Relaxed point defects in BiSiBO5 (P31)

Each is one defect in a periodic cell, named by the atoms that it adds and removes. Nearby atoms may have rearranged, and its site needn't be the most stable one. Unless it was free, the lattice is the bulk crystal's, which may come from another functional.

Sr in place of one Bi atom (B9Bi8O45Si9Sr, charge -1), loosely relaxed in r2SCAN:
72
Lattice="3.4 -5.8889 6.665 -6.7999 0 6.665 -3.4 -5.8889 -6.665" pbc="T T T"
O -3.851 -5.804 -5.962
B -3.853 -5.262 -4.623
O -3.233 -6.244 -3.741
Si -6.258 -5.883 -3.367
O -5.208 -6.693 -2.376
B -3.712 -6.55 -2.405
Bi -2.002 -3.448 -2.211
O -3.31 -7.933 -2.015
O -3.165 -5.541 -1.508
Si -2.005 -8.37 -1.1
O -1.754 -7.028 -0.161
B -9.502 -5.805 -0.191
B -2.642 -5.804 -0.173
O -5.766 -8.361 -0.057
O -2.366 -2.374 -0.063
O -2.295 -9.487 0.013
Sr -6.231 -5.94 -0.023
O -5.569 -3.579 0.004
O -1.641 -4.751 0.181
O -3.741 -5.887 0.736
Si -5.349 -9.34 1.141
Si -1.962 -3.416 1.106
B -3.82 -5.313 2.041
O 0.196 -9.795 2.092
O -3.201 -3.933 2.084
Bi -5.371 -2.517 2.126
O -3.52 -0.888 2.132
O -4.267 -8.879 2.227
Bi -1.987 -8.288 2.223
O -0.238 -6.699 2.199
O -0.84 -3.023 2.167
O -6.979 -6.834 2.322
O -1.844 -10.793 2.439
O -5.235 -4.963 2.426
O -3.225 -6.263 2.969
Si 0.539 -5.866 3.339
Si -6.238 -5.883 3.369
O -3.801 -10.98 4.308
O 1.582 -6.748 4.28
B -3.678 -6.537 4.312
Bi -5.389 -9.378 4.426
O -7.709 -8.661 4.427
O -0.882 -8.555 4.385
O -5.167 -6.622 4.4
O -7.125 -5.07 4.43
O -0.293 -5.049 4.437
O -4.263 -2.634 4.431
Bi -2.044 -3.372 4.468
O -3.305 -7.936 4.69
O -6.725 -2.109 4.667
O -3.083 -5.52 5.175
Si -1.965 -8.345 5.56
Si -5.391 -2.469 5.574
O -1.753 -7.026 6.534
B -2.61 -5.801 6.513
O -5.578 -3.647 6.64
O -5.271 -1.158 6.581
O -5.742 -8.199 6.662
Bi -6.206 -5.894 6.661
Bi 0.577 -5.912 6.659
O -5.124 -10.624 6.795
O -1.59 -4.818 6.962
O -3.783 -5.848 7.368
Si -5.373 -9.313 7.759
B -3.827 -5.328 8.717
O -4.216 -9.004 8.828
O -3.167 -3.976 8.809
Bi -5.35 -2.424 8.906
O -5.229 -4.969 9.078
O -3.244 -6.333 9.582
B -3.716 -6.62 10.913
O -3.191 -5.589 11.792

Sr in place of one Bi atom (B9Bi8O45Si9Sr, charge +1), loosely relaxed in r2SCAN:
72
Lattice="3.4 -5.8889 6.665 -6.7999 0 6.665 -3.4 -5.8889 -6.665" pbc="T T T"
O -3.838 -5.78 -5.984
B -3.842 -5.333 -4.612
O -3.277 -6.38 -3.795
Si -6.272 -5.905 -3.368
O -5.229 -6.757 -2.397
B -3.734 -6.632 -2.443
Bi -2.028 -3.559 -2.299
O -3.316 -7.986 -2.001
O -3.221 -5.561 -1.583
Si -1.968 -8.373 -1.114
O -1.67 -6.972 -0.272
B -2.612 -5.812 -0.275
B -9.462 -5.826 -0.172
Sr -6.068 -5.61 -0.222
O -1.667 -4.69 0.023
O -2.421 -2.29 -0.015
O -2.243 -9.428 0.066
O -5.439 -3.279 0.105
O -3.677 -5.936 0.668
O -6.058 -7.761 1.028
Si -2.025 -3.434 1.026
Si -5.377 -9.282 1.389
B -3.791 -5.405 1.978
O -0.138 -6.739 2.148
O -3.166 -4.021 2.088
O -0.877 -3.116 2.114
O -3.583 -0.85 2.111
O 0.265 -9.89 2.184
Bi -1.974 -8.384 2.231
O -6.77 -7.207 2.209
O -4.118 -9.038 2.3
O -5.244 -5.082 2.276
Bi -5.388 -2.463 2.251
O -1.82 -10.831 2.448
O -3.241 -6.343 2.927
Si -6.166 -5.983 3.261
Si 0.571 -5.902 3.34
O -7.379 -5.33 4.001
Bi -2.016 -3.532 4.244
O -3.778 -10.99 4.322
B -3.702 -6.546 4.288
O -0.356 -5.072 4.338
O -7.679 -8.739 4.436
O -0.829 -8.447 4.415
O -5.192 -6.657 4.367
O 1.589 -6.701 4.371
Bi -5.457 -9.45 4.559
O -4.208 -2.622 4.555
O -6.718 -2.143 4.714
O -3.271 -7.846 4.783
O -3.23 -5.406 5.08
Si -1.871 -8.084 5.6
Si -5.38 -2.462 5.635
O -1.664 -6.645 6.425
B -2.696 -5.554 6.405
O -5.805 -8.24 6.726
Bi -6.217 -6.044 6.738
Bi 0.648 -5.932 6.673
O -1.915 -4.24 6.67
O -5.62 -3.634 6.714
O -5.263 -1.161 6.658
O -5.086 -10.618 6.809
O -3.752 -5.781 7.36
Si -5.36 -9.34 7.815
B -3.792 -5.382 8.748
O -4.206 -8.965 8.847
Bi -5.553 -2.583 8.807
O -3.04 -4.139 9.015
O -5.202 -4.982 9.089
O -3.306 -6.456 9.578
B -3.714 -6.667 10.949
O -3.113 -5.627 11.786
